Relaxed point defects in CaCu6O8 (Fm-3m)

Each is one defect in a periodic cell, named by the atoms that it adds and removes. Nearby atoms may have rearranged, and its site needn't be the most stable one. Unless it was free, the lattice is the bulk crystal's, which may come from another functional.

One interstitial P atom (Ca5Cu30O40P, net moment 9.1 μB), relaxed in r2SCAN with the lattice free:
76
Lattice="-0.0541 0.0243 9.3001 9.1271 4.6183 13.9075 4.5137 13.9266 0.0087" pbc="T T T"
Cu 2.14 4.551 2.219
Cu 4.477 11.591 2.351
O 3.252 8.055 3.128
O 1.181 3.28 3.304
Cu 2.495 6.525 3.933
Cu 2.171 2.305 4.621
Ca 4.443 9.335 4.646
O 3.787 5.888 5.228
O 1.173 3.294 5.957
O 5.686 10.762 6.031
O 7.635 15.28 6.007
O 3.325 8.082 6.379
P 3.886 6.676 6.544
Cu 2.286 4.304 6.941
Cu 6.828 9.509 6.904
Cu 6.011 6.976 6.996
Cu 4.376 11.661 7.01
Cu 6.668 13.944 6.996
Cu 9.027 16.138 7.009
O 3.161 5.879 7.671
O 1.205 1.351 7.948
O 3.232 3.105 8.033
O 7.671 10.741 8.017
O 5.702 12.6 7.989
O 6.165 5.686 8.208
Cu 2.191 2.238 9.335
Ca 4.48 4.587 9.328
Cu 6.718 11.675 9.352
Cu 6.875 6.871 9.511
O 3.123 3.244 10.644
O 5.804 3.241 10.649
O 3.08 6.008 10.571
O 1.171 1.36 10.676
O 5.772 5.923 10.747
O 7.75 7.999 10.722
O 7.791 10.69 10.671
O 5.747 12.625 10.686
Cu 4.477 7.011 11.532
Cu 4.441 2.314 11.622
Cu 6.749 4.572 11.621
Cu 6.765 9.355 11.629
Cu 6.623 13.99 11.656
Cu 8.829 11.732 11.769
O 7.734 5.933 12.52
O 5.79 7.99 12.498
O 5.757 10.657 12.596
O 10.309 12.487 12.586
O 7.588 15.309 12.595
O 10.255 15.295 12.62
O 12.226 17.175 12.572
O 7.493 12.709 12.682
Cu 6.857 7.028 13.741
Ca 9.028 4.613 13.928
Cu 11.257 16.227 13.942
Cu 11.188 11.637 14.045
Cu 6.586 11.71 13.99
Ca 8.94 13.964 13.97
O 6.098 8.23 15.005
O 7.643 6.001 15.246
O 7.575 12.649 15.339
O 10.292 15.278 15.304
O 12.284 17.123 15.262
O 10.238 12.628 15.372
Cu 9.011 6.942 16.223
Cu 11.287 13.976 16.245
Cu 6.859 4.431 16.314
Cu 8.893 11.671 16.264
O 10.153 10.497 17.01
O 7.563 7.91 17.18
O 5.774 3.173 17.264
O 12.24 15.301 17.253
Ca 8.909 9.248 18.511
Cu 11.251 16.219 18.626
O 12.196 15.287 19.969
Cu 9.009 6.96 20.908
Cu 11.221 14.011 21.045
